Relaxed structures from a DFT study of the reaction Cl* + H* → HCl(g) (recombinative desorption) at the two atoms of one dimer (Ge-Cl and Ge-H) on otherwise H-covered Si0.75Ge0.25(001)-2×1, strained to the lattice of Si (−1.0%)

They can include metastable forms and reference structures, such as a clean host or a free molecule. Learned potentials proposed many of the starting structures, and made any amorphous part.

A slab (ClGe29H47Si83), relaxed in r2SCAN+rVV10 with the first 64 atoms held:
160
Lattice="15.3748 0 0 0 15.3748 0 0 0 25" pbc="T T F"
H 1.922 0.796 6.033
H 5.766 0.796 6.033
H 9.609 0.796 6.033
H 13.453 0.758 6
H 1.922 3.047 6.033
H 5.766 3.047 6.033
H 9.609 3.047 6.033
H 13.453 3.085 6
H 1.922 4.64 6.033
H 5.766 4.64 6.033
H 9.609 4.602 6
H 13.453 4.602 6
H 1.922 6.891 6.033
H 5.766 6.891 6.033
H 9.609 6.929 6
H 13.453 6.929 6
H 1.922 8.446 6
H 5.766 8.483 6.033
H 9.609 8.483 6.033
H 13.453 8.483 6.033
H 5.766 10.735 6.033
H 9.609 10.735 6.033
H 13.453 10.735 6.033
H 1.922 10.773 6
H 1.922 12.327 6.033
H 5.766 12.327 6.033
H 9.609 12.327 6.033
H 13.453 12.327 6.033
H 1.922 14.579 6.033
H 5.766 14.579 6.033
H 9.609 14.579 6.033
H 13.453 14.579 6.033
Si 1.922 1.922 7.009
Si 5.766 1.922 7.009
Si 9.609 1.922 7.009
Ge 13.453 1.922 7.009
Si 1.922 5.766 7.009
Si 5.766 5.766 7.009
Ge 9.609 5.766 7.009
Ge 13.453 5.766 7.009
Ge 1.922 9.609 7.009
Si 5.766 9.609 7.009
Si 9.609 9.609 7.009
Si 13.453 9.609 7.009
Si 1.922 13.453 7.009
Si 5.766 13.453 7.009
Si 9.609 13.453 7.009
Si 13.453 13.453 7.009
Si 0 1.922 8.391
Ge 3.844 1.922 8.391
Si 7.687 1.922 8.391
Si 11.531 1.922 8.391
Ge 0 5.766 8.391
Si 3.844 5.766 8.391
Si 7.687 5.766 8.391
Si 11.531 5.766 8.391
Si 0 9.609 8.391
Si 3.844 9.609 8.391
Si 7.687 9.609 8.391
Si 11.531 9.609 8.391
Ge 0 13.453 8.391
Ge 3.844 13.453 8.391
Si 7.687 13.453 8.391
Si 11.531 13.453 8.391
Si 7.634 3.847 9.741
Si 11.577 3.843 9.739
Si 7.682 11.529 9.742
Si 11.546 11.531 9.741
Si 7.658 0 9.759
Ge 11.564 -0.001 9.793
Si 15.348 0.025 9.778
Si 15.347 3.817 9.774
Si 3.856 3.867 9.767
Si 0.004 7.713 9.765
Si 3.865 7.69 9.753
Ge 7.654 7.686 9.796
Ge 11.545 7.689 9.783
Si 3.853 11.509 9.76
Si 15.372 11.506 9.763
Ge 3.873 15.371 9.842
Si 9.614 11.529 11.049
Si 1.884 0.006 11.107
Si 1.914 3.844 11.063
Ge 9.606 3.847 11.063
Si 1.933 7.691 11.063
Si 9.607 7.693 11.132
Si 1.926 11.522 11.067
Si 9.578 15.372 11.081
Si 13.486 0.009 11.24
Si 5.751 3.843 11.175
Si 13.449 3.805 11.193
Si 5.726 7.688 11.212
Ge 13.459 11.537 11.214
Ge 5.77 11.557 11.206
Si 5.809 15.354 11.246
Ge 13.494 7.713 11.251
Si 1.909 1.937 12.4
Si 9.606 1.903 12.412
Si 1.905 5.765 12.385
Si 9.629 5.777 12.441
Si 1.923 9.606 12.397
Si 9.631 9.63 12.413
Si 1.921 13.444 12.395
Si 9.594 13.444 12.376
Ge 5.737 1.933 12.639
Si 13.423 1.92 12.626
Ge 5.717 5.753 12.632
Si 13.495 13.477 12.633
Ge 13.467 5.716 12.664
Ge 5.756 9.593 12.671
Si 13.467 9.636 12.687
Si 5.784 13.47 12.668
Ge 0.072 1.938 13.927
Si 11.419 1.914 13.889
Si 3.694 1.952 13.904
Si 11.431 5.735 13.933
Si 0.136 5.763 13.919
Si 3.683 5.762 13.907
Si 0.119 9.614 13.904
Si 3.703 9.581 13.921
Si 11.446 9.64 13.91
Si 7.82 9.671 13.905
Si 0.118 13.44 13.9
Si 7.814 13.441 13.9
Si 3.742 13.457 13.876
Ge 11.448 13.461 13.891
Ge 7.795 1.896 13.958
Ge 7.781 5.745 13.951
Si 10.824 0.018 15.142
Si 3.121 3.855 15.147
Si 0.704 7.693 15.131
Si 3.108 7.674 15.145
Si 0.692 11.529 15.137
Si 0.687 15.347 15.143
Ge 3.127 0.002 15.156
Si 10.884 3.818 15.159
Si 0.724 3.872 15.174
Ge 8.429 7.743 15.158
Ge 10.919 7.697 15.191
Ge 3.135 11.535 15.162
Si 10.822 11.53 15.152
Si 8.419 11.554 15.151
Si 8.425 15.319 15.161
Ge 8.451 3.824 15.27
H 11.388 0.013 16.524
H 11.488 3.794 16.523
H 3.697 3.855 16.524
H 0.146 7.692 16.515
H 3.656 7.663 16.532
H 0.136 11.528 16.522
H 11.373 11.545 16.538
H 7.86 11.555 16.533
H 0.14 15.332 16.531
H 0.174 3.886 16.561
H 11.457 7.716 16.626
H 3.702 11.553 16.588
H 7.887 15.292 16.553
H 3.699 15.37 16.58
H 7.899 3.83 16.7
Cl 7.598 7.789 17.185

A slab (Ge29H46Si83), relaxed in r2SCAN+rVV10 with the first 64 atoms held:
158
Lattice="15.3748 0 0 0 15.3748 0 0 0 25" pbc="T T F"
H 1.922 0.796 6.033
H 5.766 0.796 6.033
H 9.609 0.796 6.033
H 13.453 0.758 6
H 1.922 3.047 6.033
H 5.766 3.047 6.033
H 9.609 3.047 6.033
H 13.453 3.085 6
H 1.922 4.64 6.033
H 5.766 4.64 6.033
H 9.609 4.602 6
H 13.453 4.602 6
H 1.922 6.891 6.033
H 5.766 6.891 6.033
H 9.609 6.929 6
H 13.453 6.929 6
H 1.922 8.446 6
H 5.766 8.483 6.033
H 9.609 8.483 6.033
H 13.453 8.483 6.033
H 5.766 10.735 6.033
H 9.609 10.735 6.033
H 13.453 10.735 6.033
H 1.922 10.773 6
H 1.922 12.327 6.033
H 5.766 12.327 6.033
H 9.609 12.327 6.033
H 13.453 12.327 6.033
H 1.922 14.579 6.033
H 5.766 14.579 6.033
H 9.609 14.579 6.033
H 13.453 14.579 6.033
Si 1.922 1.922 7.009
Si 5.766 1.922 7.009
Si 9.609 1.922 7.009
Ge 13.453 1.922 7.009
Si 1.922 5.766 7.009
Si 5.766 5.766 7.009
Ge 9.609 5.766 7.009
Ge 13.453 5.766 7.009
Ge 1.922 9.609 7.009
Si 5.766 9.609 7.009
Si 9.609 9.609 7.009
Si 13.453 9.609 7.009
Si 1.922 13.453 7.009
Si 5.766 13.453 7.009
Si 9.609 13.453 7.009
Si 13.453 13.453 7.009
Si 0 1.922 8.391
Ge 3.844 1.922 8.391
Si 7.687 1.922 8.391
Si 11.531 1.922 8.391
Ge 0 5.766 8.391
Si 3.844 5.766 8.391
Si 7.687 5.766 8.391
Si 11.531 5.766 8.391
Si 0 9.609 8.391
Si 3.844 9.609 8.391
Si 7.687 9.609 8.391
Si 11.531 9.609 8.391
Ge 0 13.453 8.391
Ge 3.844 13.453 8.391
Si 7.687 13.453 8.391
Si 11.531 13.453 8.391
Si 7.632 3.846 9.739
Si 11.575 3.845 9.741
Si 7.68 11.53 9.739
Si 11.548 11.53 9.741
Si 7.66 0 9.759
Ge 11.566 -0.001 9.792
Si 15.35 0.025 9.776
Si 15.342 3.819 9.776
Si 3.854 3.867 9.768
Si 0.002 7.713 9.765
Si 3.863 7.689 9.752
Ge 7.66 7.685 9.795
Ge 11.552 7.688 9.783
Si 3.852 11.508 9.761
Si 15.367 11.504 9.766
Ge 3.875 15.371 9.843
Si 9.611 11.535 11.042
Si 1.885 0.006 11.107
Si 9.58 -0.001 11.08
Si 1.912 3.844 11.062
Ge 9.599 3.85 11.064
Si 1.932 7.691 11.062
Si 9.612 7.695 11.132
Si 1.924 11.522 11.066
Si 13.489 0.008 11.237
Si 5.753 3.84 11.175
Si 13.446 3.812 11.201
Si 5.73 7.688 11.205
Ge 13.455 11.527 11.223
Ge 5.772 11.558 11.206
Si 5.812 15.353 11.247
Ge 13.499 7.711 11.257
Si 1.91 1.937 12.4
Si 9.612 1.904 12.409
Si 1.902 5.765 12.384
Si 9.66 5.782 12.448
Si 1.92 9.605 12.396
Si 9.665 9.635 12.408
Si 1.922 13.443 12.395
Si 9.6 13.446 12.373
Ge 5.74 1.932 12.641
Si 13.426 1.918 12.621
Ge 5.716 5.758 12.626
Si 13.497 13.476 12.628
Ge 13.449 5.721 12.682
Ge 5.757 9.588 12.667
Si 13.45 9.626 12.702
Si 5.787 13.469 12.671
Ge 0.072 1.938 13.927
Si 11.425 1.919 13.885
Si 3.695 1.951 13.904
Si 0.132 5.764 13.917
Si 3.682 5.76 13.904
Si 0.115 9.61 13.903
Si 3.703 9.582 13.918
Si 7.824 9.68 13.902
Si 0.118 13.439 13.898
Si 7.82 13.438 13.899
Si 3.743 13.457 13.875
Ge 11.454 13.456 13.888
Ge 7.801 1.892 13.956
Ge 7.773 5.732 13.967
Si 11.425 5.816 13.978
Si 11.438 9.561 13.951
Ge 8.796 7.733 14.841
Si 10.834 0.017 15.137
Si 10.924 3.842 15.14
Si 3.12 3.853 15.145
Si 0.705 7.692 15.132
Si 3.108 7.673 15.138
Si 0.69 11.527 15.135
Si 10.858 11.505 15.134
Si 8.456 11.555 15.144
Si 0.688 15.346 15.142
Ge 3.127 0.001 15.156
Si 0.723 3.874 15.172
Ge 3.133 11.535 15.16
Si 8.435 15.317 15.162
Ge 8.494 3.811 15.264
Ge 11.163 7.701 15.538
H 11.395 0.013 16.52
H 11.499 3.789 16.517
H 3.698 3.857 16.521
H 0.156 7.691 16.52
H 3.662 7.662 16.524
H 0.139 11.529 16.521
H 7.889 11.542 16.524
H 11.383 11.546 16.531
H 0.143 15.331 16.531
H 0.179 3.886 16.562
H 3.701 11.551 16.586
H 7.896 15.291 16.554
H 3.7 15.369 16.58
H 7.927 3.836 16.69

A slab (Ge29H46Si83), relaxed in r2SCAN+rVV10 with the first 64 atoms held:
158
Lattice="15.3748 0 0 0 15.3748 0 0 0 25" pbc="T T F"
H 1.922 0.796 6.033
H 5.766 0.796 6.033
H 9.609 0.796 6.033
H 13.453 0.758 6
H 1.922 3.047 6.033
H 5.766 3.047 6.033
H 9.609 3.047 6.033
H 13.453 3.085 6
H 1.922 4.64 6.033
H 5.766 4.64 6.033
H 9.609 4.602 6
H 13.453 4.602 6
H 1.922 6.891 6.033
H 5.766 6.891 6.033
H 9.609 6.929 6
H 13.453 6.929 6
H 1.922 8.446 6
H 5.766 8.483 6.033
H 9.609 8.483 6.033
H 13.453 8.483 6.033
H 5.766 10.735 6.033
H 9.609 10.735 6.033
H 13.453 10.735 6.033
H 1.922 10.773 6
H 1.922 12.327 6.033
H 5.766 12.327 6.033
H 9.609 12.327 6.033
H 13.453 12.327 6.033
H 1.922 14.579 6.033
H 5.766 14.579 6.033
H 9.609 14.579 6.033
H 13.453 14.579 6.033
Si 1.922 1.922 7.009
Si 5.766 1.922 7.009
Si 9.609 1.922 7.009
Ge 13.453 1.922 7.009
Si 1.922 5.766 7.009
Si 5.766 5.766 7.009
Ge 9.609 5.766 7.009
Ge 13.453 5.766 7.009
Ge 1.922 9.609 7.009
Si 5.766 9.609 7.009
Si 9.609 9.609 7.009
Si 13.453 9.609 7.009
Si 1.922 13.453 7.009
Si 5.766 13.453 7.009
Si 9.609 13.453 7.009
Si 13.453 13.453 7.009
Si 0 1.922 8.391
Ge 3.844 1.922 8.391
Si 7.687 1.922 8.391
Si 11.531 1.922 8.391
Ge 0 5.766 8.391
Si 3.844 5.766 8.391
Si 7.687 5.766 8.391
Si 11.531 5.766 8.391
Si 0 9.609 8.391
Si 3.844 9.609 8.391
Si 7.687 9.609 8.391
Si 11.531 9.609 8.391
Ge 0 13.453 8.391
Ge 3.844 13.453 8.391
Si 7.687 13.453 8.391
Si 11.531 13.453 8.391
Si 7.633 3.848 9.742
Si 11.579 3.843 9.737
Si 7.68 11.529 9.741
Si 11.548 11.531 9.74
Si 7.655 0 9.758
Ge 11.562 -0.001 9.793
Si 15.346 0.025 9.779
Si 15.348 3.817 9.774
Si 3.861 3.869 9.771
Si 0.005 7.713 9.764
Si 3.866 7.69 9.753
Ge 7.646 7.685 9.797
Ge 11.539 7.688 9.781
Si 0 11.506 9.763
Si 3.86 11.506 9.765
Ge 3.87 15.371 9.841
Si 9.615 11.535 11.043
Si 1.882 0.006 11.107
Si 1.916 3.844 11.062
Ge 9.61 3.846 11.061
Si 1.933 7.691 11.062
Si 9.602 7.695 11.131
Si 1.93 11.522 11.066
Si 9.575 15.373 11.079
Si 13.482 0.009 11.242
Si 13.449 3.802 11.192
Si 5.755 3.851 11.185
Si 5.72 7.687 11.221
Ge 13.49 7.714 11.241
Ge 5.777 11.544 11.219
Ge 13.46 11.539 11.211
Si 5.804 15.352 11.242
Si 1.908 1.937 12.4
Si 9.601 1.903 12.409
Si 1.904 5.765 12.384
Si 9.588 5.78 12.445
Si 1.925 9.605 12.396
Si 9.589 9.635 12.411
Si 1.92 13.443 12.395
Si 9.59 13.446 12.373
Ge 5.735 1.931 12.633
Si 13.419 1.92 12.63
Si 13.492 13.476 12.635
Ge 13.47 5.722 12.656
Ge 5.738 5.76 12.652
Ge 5.785 9.581 12.697
Si 13.473 9.631 12.678
Si 5.782 13.469 12.664
Ge 0.07 1.937 13.927
Si 11.412 1.913 13.889
Si 3.693 1.951 13.903
Si 11.432 5.702 13.927
Si 0.135 5.762 13.92
Si 3.685 5.763 13.902
Si 0.12 9.614 13.903
Si 3.71 9.579 13.917
Si 11.447 9.674 13.892
Si 0.117 13.44 13.899
Si 7.808 13.434 13.895
Si 3.741 13.456 13.875
Ge 11.442 13.461 13.89
Ge 7.788 1.898 13.954
Ge 7.79 5.854 14.01
Si 7.84 9.565 13.972
Ge 10.491 7.699 14.815
Si 10.815 0.017 15.143
Si 3.12 3.856 15.143
Si 0.7 7.693 15.131
Si 3.104 7.673 15.139
Si 0.693 11.53 15.136
Si 8.385 11.527 15.128
Si 10.786 11.538 15.149
Si 0.687 15.346 15.143
Ge 3.126 0.002 15.154
Si 10.84 3.806 15.162
Si 0.723 3.871 15.174
Ge 8.408 3.851 15.246
Ge 3.135 11.531 15.158
Si 8.416 15.317 15.157
Ge 8.146 7.757 15.598
H 11.379 0.012 16.525
H 11.46 3.8 16.519
H 3.693 3.856 16.522
H 0.146 7.693 16.517
H 3.647 7.662 16.529
H 0.136 11.527 16.521
H 11.353 11.532 16.529
H 7.859 11.562 16.525
H 0.14 15.331 16.531
H 7.879 15.292 16.549
H 0.175 3.886 16.562
H 3.697 11.553 16.587
H 3.696 15.369 16.579
H 7.895 3.814 16.694
